Relaxed structures: Fd-3m MgAl2O4(100) on F-43m InP(100)

1 cell of MgAl2O4(100) on 2 of InP(100), with [01-1] along [001]; the film is strained by +3.2% and +3.2% in the plane and −3.7% along its normal. The learned potential PET-MAD placed the film on the substrate, for up to three pairs of terminations. DFT then relaxed up to 6 Å on each side of the interface, with the rest of the substrate held and the rest of the film rigid, and the same atoms of each slab alone.

The interface (18 Al, 16 In, 9 Mg, 36 O and 16 P atoms), relaxed in r2SCAN+rVV10:
95
Lattice="4.162 4.162 0 -4.162 4.162 0 0 0 56" pbc="T T F"
P 0.004 6.188 6.902
In -1.606 6.25 8.725
In 1.603 6.253 8.735
P -2.086 4.17 10.136
P 2.081 4.167 10.133
In -0.003 0.025 11.632
In -0.002 4.137 11.627
P 0 2.081 13.096
P 0 6.243 13.096
In -2.081 2.081 14.568
In 2.081 2.081 14.568
P -2.081 4.162 16.039
P 2.081 4.162 16.039
In 0 0 17.511
In 0 4.162 17.511
P 0 2.081 18.982
P 0 6.243 18.982
In -2.081 2.081 20.453
In 2.081 2.081 20.453
P -2.081 4.162 21.925
P 2.081 4.162 21.925
In 0 0 23.396
In 0 4.162 23.396
P 0 2.081 24.868
P 0 6.243 24.868
In 2.074 2.129 26.306
In 2.085 6.177 26.366
P -2.071 4.192 27.704
P 2.16 4.102 27.909
In -0.036 4.137 29.207
In 0.189 0.229 29.35
P -0.542 2.156 30.639
O -0.098 5.71 30.663
O -2.85 3.995 31.155
Al 1.377 6.448 31.262
Mg -1.504 5.114 32.006
O 1.571 5.966 32.986
Al -0.401 1.942 33.102
O 1.529 2.165 33.209
O -0.335 3.945 33.211
O 3.392 4.291 33.199
Al 1.603 4.099 33.341
Mg 0.462 7.237 34.084
O -0.363 2.13 35.007
Al 1.584 1.973 35.115
O 1.403 3.933 35.135
Al -0.534 4.058 35.1
O -2.466 4.192 35.153
O -0.648 6.011 35.176
Mg 2.636 5.122 36.082
O 1.702 1.839 36.99
O -0.655 4.187 36.989
O 3.784 3.921 37.114
Al -2.598 4.053 37.052
Al -0.517 6.134 37.052
O 1.426 6.268 37.114
Mg 0.523 3.013 38.022
O -2.731 3.916 38.931
O -0.383 6.272 38.932
Al 3.645 4.053 38.994
Al 1.563 6.134 38.994
O -0.651 1.835 39.056
O 1.698 4.191 39.055
Mg -1.558 5.094 39.966
Al -0.517 1.972 40.935
Al 1.564 4.053 40.935
O 3.507 4.187 40.873
O 1.702 6.001 40.873
O 1.426 2.106 40.998
O -0.378 3.921 40.998
Mg 0.523 7.175 41.905
O -0.383 2.11 42.815
O 1.431 3.916 42.815
Al 1.563 1.972 42.877
Al -0.517 4.053 42.877
O -2.464 4.191 42.939
O -0.651 5.997 42.939
Mg 2.644 5.05 43.836
O -0.66 4.179 44.744
O 1.694 1.838 44.773
Al -2.595 4.088 44.843
Al -0.498 6.124 44.801
O 1.502 6.317 44.789
O 3.805 3.896 44.93
Mg 0.4 2.913 45.797
Al 1.662 6.125 46.581
O -0.241 6.189 46.616
O -2.679 3.888 46.844
O 1.568 4.23 46.764
O -0.71 1.667 46.904
Al 3.649 3.932 46.885
Mg -1.27 5.257 48.016
Al 1.347 3.82 48.493
O 2.877 3.094 48.6
O -0.118 4.247 49.112

The strained slab of Fd-3m MgAl2O4(100) alone (18 Al, 9 Mg and 36 O atoms), relaxed in r2SCAN+rVV10:
63
Lattice="4.162 4.162 0 -4.162 4.162 0 0 0 32" pbc="T T F"
O -2.386 3.622 6.84
O 0.643 4.783 7.37
Al 1.35 6.322 7.46
Mg -1.384 4.789 7.922
O 1.395 2.048 9.127
Al 1.44 4.038 9.076
O 3.335 4.247 9.057
O 1.736 6.127 9.197
O -0.469 3.776 9.348
Al -0.531 1.872 9.383
Mg 0.421 7.296 10.156
O 1.402 3.889 11.033
Al 1.595 1.965 11.12
O -0.34 2.035 11.174
Al -0.531 4.032 11.162
O -2.474 4.191 11.22
O -0.654 6 11.19
Mg 2.558 5.051 12.127
O 1.7 1.836 13.028
O -0.657 4.184 13.027
Al -2.601 4.051 13.09
Al -0.519 6.131 13.09
O 3.781 3.918 13.153
O 1.424 6.265 13.152
Mg 0.521 3.01 14.06
O -2.733 3.913 14.97
Al 3.643 4.05 15.032
Al 1.561 6.131 15.032
O -0.386 6.269 14.97
O -0.653 1.832 15.094
O 1.696 4.188 15.094
Mg -1.56 5.091 16.004
O 3.505 4.184 16.911
O 1.7 5.998 16.911
Al -0.519 1.969 16.974
O 1.424 2.103 17.036
O -0.381 3.918 17.036
Al 1.561 4.051 16.974
Mg 0.521 7.172 17.944
Al 1.561 1.969 18.915
O -0.386 2.107 18.853
O 1.429 3.913 18.853
Al -0.519 4.05 18.915
O -2.467 4.188 18.977
O -0.653 5.994 18.977
Mg 2.642 5.047 19.874
O 1.692 1.835 20.811
O -0.662 4.176 20.782
Al -0.5 6.121 20.839
O 1.5 6.314 20.827
Al -2.597 4.085 20.881
O 3.803 3.893 20.968
Mg 0.397 2.91 21.836
Al 1.66 6.122 22.619
O -0.243 6.186 22.655
O 1.565 4.227 22.802
O -0.712 1.664 22.942
O -2.681 3.885 22.882
Al 3.647 3.929 22.923
Mg -1.272 5.254 24.054
Al 1.345 3.817 24.531
O 2.875 3.091 24.638
O -0.12 4.245 25.15

The interface (18 Al, 16 In, 9 Mg, 36 O and 16 P atoms), relaxed in r2SCAN+rVV10:
95
Lattice="4.162 4.162 0 -4.162 4.162 0 0 0 53.76" pbc="T T F"
In -0.001 0.005 6.721
P 0.001 2.387 6.929
P 0.001 5.946 6.927
In -2.08 6.242 8.482
In 2.078 6.242 8.483
P -2.088 4.161 9.97
P 2.088 4.16 9.97
In 0 0 11.433
In 0 4.162 11.433
P 0 2.081 12.905
P 0 6.243 12.905
In -2.081 2.081 14.376
In 2.081 2.081 14.376
P -2.081 4.162 15.848
P 2.081 4.162 15.848
In 0 0 17.319
In 0 4.162 17.319
P 0 2.081 18.791
P 0 6.243 18.791
In -2.081 2.081 20.262
In 2.081 2.081 20.262
P -2.081 4.162 21.734
P 2.081 4.162 21.734
In 0 0 23.205
In 0 4.162 23.205
P -0.026 2.095 24.662
P 0.009 6.227 24.678
In 2.059 2.138 26.101
In -2.079 2.138 26.175
P 2.409 4.205 27.631
P -2.337 4.199 27.66
In 0.034 4.237 28.335
Al 2.187 2.333 29.25
O -0.275 6.145 29.197
O 0.406 2.316 29.262
Mg -3.228 3.252 29.997
O -1.872 2.232 31.127
Al 0.085 2.4 31.058
O 2.132 2.581 31.061
O 0.344 4.262 31.131
O -0.063 0.397 31.164
Al 2.153 4.468 31.298
Mg -0.845 5.494 32.038
O -0.016 2.24 32.961
Al 0.15 0.318 33.053
Al -1.946 2.426 33.06
O -2.072 4.356 33.102
O 2.36 4.635 33.083
O 0.28 6.701 33.121
Mg 1.148 3.42 34.029
O -2.073 2.549 34.938
O -3.887 4.354 34.937
Al -1.94 4.492 35
Al 0.141 6.573 35
O 0.009 4.63 35.062
O -1.806 6.435 35.062
Mg -0.899 1.37 35.97
Al 2.222 2.41 36.942
Al 0.141 4.492 36.942
O -1.802 4.625 36.879
O 0.003 6.44 36.879
O 0.279 2.545 37.003
O 2.085 4.358 37.004
Mg -2.981 3.451 37.914
O 2.089 2.549 38.821
O 0.275 4.354 38.82
O 0.009 0.468 38.946
O -1.806 2.273 38.945
Al 0.141 2.411 38.883
Al 2.222 4.492 38.883
Mg -0.899 5.532 39.853
Al 0.141 0.33 40.825
O 0.004 2.278 40.763
Al -1.94 2.41 40.825
O 2.36 4.625 40.763
O -2.077 4.358 40.887
O 0.279 6.707 40.886
Mg 1.138 3.491 41.784
O -2.075 2.541 42.721
O -3.895 4.349 42.691
Al -1.95 4.511 42.749
O -1.757 6.511 42.737
Al 0.176 6.576 42.791
O -0.016 4.652 42.878
Mg -0.999 1.247 43.745
Al 2.213 2.509 44.529
O -1.885 4.768 44.564
O 0.318 2.415 44.712
Al 0.02 4.496 44.833
O -0.024 6.492 44.792
O 1.917 4.299 44.852
Mg -2.818 3.739 45.963
Al -0.092 2.194 46.441
O -0.818 3.724 46.547
O 0.335 0.729 47.06
